Relaxed point defects in TiNbC2 (R-3m)

Each is one defect in a periodic cell, named by the atoms that it adds and removes. Nearby atoms may have rearranged, and its site needn't be the most stable one. Unless it was free, the lattice is the bulk crystal's, which may come from another functional.

Cr in place of one Nb atom (C30CrNb14Ti15, net moment 2.3 μB), relaxed in r2SCAN:
60
Lattice="4.6795 -6.304 -5.0814 3.1197 -7.2046 5.0814 -7.7992 -0.9006 -5.0814" pbc="T T T"
Nb -1.559 -8.104 -7.624
Nb -3.12 -5.405 -7.621
C -1.556 -9.909 -6.323
C -3.119 -7.205 -6.317
C 0.002 -7.206 -6.324
C -4.68 -4.498 -6.324
Ti -3.121 -8.988 -5.063
Ti 0.011 -9.015 -5.1
Ti -4.662 -6.314 -5.061
Ti -1.573 -6.309 -5.065
Ti 1.56 -6.304 -5.081
Ti -6.232 -3.612 -5.066
Ti -3.127 -3.592 -5.096
C 1.559 -13.509 -3.846
C -0.004 -10.805 -3.84
C 3.121 -10.808 -3.837
C -1.582 -8.092 -3.82
C 1.556 -8.104 -3.839
C 4.681 -8.106 -3.839
C -3.119 -5.43 -3.821
C -0.004 -5.405 -3.84
C 3.118 -5.402 -3.839
C -4.679 -2.707 -3.839
C -1.557 -2.703 -3.838
Nb -3.106 -1.806 -2.554
Nb 3.121 -12.611 -2.547
Nb -1.578 -9.874 -2.538
Nb 1.552 -9.902 -2.549
Nb 4.688 -9.911 -2.532
Cr -3.12 -7.205 -2.541
Nb -0.039 -7.203 -2.543
Nb 3.118 -7.201 -2.534
Nb -4.662 -4.536 -2.543
Nb -1.581 -4.531 -2.538
Nb 1.547 -4.498 -2.527
C -3.121 -8.979 -1.26
C -4.657 -6.318 -1.261
C -1.584 -6.316 -1.26
C 1.558 -11.707 -1.242
C 4.684 -11.709 -1.242
C -0.002 -9.004 -1.236
C 3.118 -9.004 -1.244
C 1.555 -6.306 -1.242
C -3.122 -3.605 -1.238
C -0.002 -3.601 -1.244
C -1.556 -0.899 -1.242
Ti 3.109 -10.804 0.009
Ti 6.228 -10.797 0.018
Ti -4.666 -8.1 -0.017
Ti -1.577 -8.096 -0.02
Ti 1.546 -8.103 -0.015
Ti -3.118 -5.421 -0.018
Ti 0.014 -5.405 0.015
Ti -1.549 -2.705 -0.009
C 4.682 -9.904 1.238
C 0.005 -7.203 1.242
C 1.562 -4.504 1.236
C 3.144 -7.193 1.26
Nb 3.141 -8.978 2.538
Nb 1.599 -6.306 2.543

Cr in place of one C atom (C29CrNb15Ti15, net moment 0.3 μB), relaxed in r2SCAN:
60
Lattice="4.6795 -6.304 -5.0814 3.1197 -7.2046 5.0814 -7.7992 -0.9006 -5.0814" pbc="T T T"
Ti -3.108 -7.203 -10.153
Nb -1.524 -8.114 -7.631
Nb -3.109 -5.375 -7.633
C -1.531 -9.951 -6.345
C 0.052 -7.207 -6.345
C -4.705 -4.456 -6.338
Cr -3.15 -7.194 -5.288
Ti 0.013 -9.014 -5.11
Ti 1.644 -6.307 -5.113
Ti -1.244 -6.153 -5.065
Ti -3.125 -3.6 -5.107
C -1.622 -8.071 -3.97
C -3.118 -5.478 -3.968
C 3.103 -10.802 -3.857
C -1.559 -2.702 -3.863
C 1.557 -13.513 -3.839
C 0.005 -10.838 -3.834
C 1.588 -8.094 -3.835
C 4.672 -8.09 -3.832
C 0.074 -5.37 -3.813
C 3.141 -5.414 -3.827
C -4.699 -2.684 -3.837
Nb 3.13 -12.616 -2.57
Nb 1.566 -9.913 -2.557
Nb 4.677 -9.918 -2.562
Nb -3.118 -7.203 -2.557
Nb 3.098 -7.229 -2.558
Nb -4.685 -4.498 -2.552
Nb -1.575 -4.491 -2.554
Nb -3.114 -1.8 -2.573
Nb -1.555 -9.908 -2.545
Nb 0.002 -7.207 -2.543
Nb 1.548 -4.495 -2.547
C 1.588 -11.685 -1.26
C 4.705 -11.723 -1.261
C -3.127 -8.994 -1.26
C -0.008 -9.002 -1.26
C 3.103 -9.035 -1.254
C -4.671 -6.313 -1.26
C -1.575 -6.304 -1.261
C 1.507 -6.303 -1.259
C -3.122 -3.606 -1.262
C -0.028 -3.585 -1.265
C -1.547 -0.898 -1.267
Ti 6.283 -10.875 -0.02
Ti 3.125 -10.809 -0.023
Ti 4.709 -8.456 0.012
Ti -1.57 -8.097 -0.011
Ti 1.553 -8.1 -0.029
Ti -3.123 -5.411 -0.013
Ti -0.081 -5.404 -0.015
Ti 2.796 -5.213 0.01
Ti -1.564 -2.698 -0.027
Ti 1.513 -2.634 -0.017
C 3.183 -7.168 1.117
C -0.004 -7.207 1.218
C 4.69 -9.987 1.264
C 1.476 -4.455 1.258
Nb 3.104 -8.993 2.525
Nb 1.555 -6.305 2.52
